Relaxed crystal structures

KCo3GeAs2 (Fmmm), relaxed in r2SCAN:
{"group": "Fmmm", "cell": {"a": 5.233, "b": 15.72, "c": 14.102}, "sites": [["K", "8h", 0, 0.3407, 0], ["Co", "8f", 0.25, 0.25, 0.25], ["Co", "16k", 0.25, 0.0834, 0.25], ["Ge", "8i", 0, 0, 0.3466], ["As", "16m", 0, 0.335, 0.3434]]}

KCo2AsTe (I4mm), relaxed in r2SCAN:
{"group": "I4mm", "cell": {"a": 3.963, "c": 13.933}, "sites": [["K", "2a", 0, 0, 0.98], ["Co", "4b", 0, 0.5, 0.2525], ["As", "2a", 0, 0, 0.3388], ["Te", "2a", 0, 0, 0.6417]]}

KCo2Te2 (I4/mmm), relaxed in r2SCAN:
{"group": "I4/mmm", "cell": {"a": 4.011, "c": 15.66}, "sites": [["K", "2a", 0, 0, 0], ["Co", "4d", 0, 0.5, 0.25], ["Te", "4e", 0, 0, 0.3565]]}

KCo4InAs4 (P4/mmm), relaxed in r2SCAN:
{"group": "P4/mmm", "cell": {"a": 3.714, "c": 13.609}, "sites": [["In", "1a", 0, 0, 0], ["K", "1d", 0.5, 0.5, 0.5], ["Co", "4i", 0, 0.5, 0.2469], ["As", "2g", 0, 0, 0.3441], ["As", "2h", 0.5, 0.5, 0.1478]]}

KLaCo4As4 (P4/mmm), relaxed in r2SCAN:
{"group": "P4/mmm", "cell": {"a": 3.991, "c": 11.781}, "sites": [["La", "1a", 0, 0, 0], ["K", "1d", 0.5, 0.5, 0.5], ["Co", "4i", 0, 0.5, 0.2302], ["As", "2g", 0, 0, 0.3283], ["As", "2h", 0.5, 0.5, 0.1318]]}

KLaCo4P4 (P4/mmm), relaxed in r2SCAN:
{"group": "P4/mmm", "cell": {"a": 3.743, "c": 12.096}, "sites": [["La", "1a", 0, 0, 0], ["K", "1d", 0.5, 0.5, 0.5], ["Co", "4i", 0, 0.5, 0.2356], ["P", "2g", 0, 0, 0.3289], ["P", "2h", 0.5, 0.5, 0.1421]]}

KLaCo4P4 (P4/mmm), relaxed in PBEsol:
{"group": "P4/mmm", "cell": {"a": 3.632, "c": 12.276}, "sites": [["La", "1a", 0, 0, 0], ["K", "1d", 0.5, 0.5, 0.5], ["Co", "4i", 0, 0.5, 0.2373], ["P", "2g", 0, 0, 0.3357], ["P", "2h", 0.5, 0.5, 0.1387]]}

KLaCo4P4 (P4/mmm), no spin, relaxed in r2SCAN:
{"group": "P4/mmm", "cell": {"a": 3.649, "c": 12.517}, "sites": [["La", "1a", 0, 0, 0], ["K", "1d", 0.5, 0.5, 0.5], ["Co", "4i", 0, 0.5, 0.2375], ["P", "2g", 0, 0, 0.3336], ["P", "2h", 0.5, 0.5, 0.1411]]}
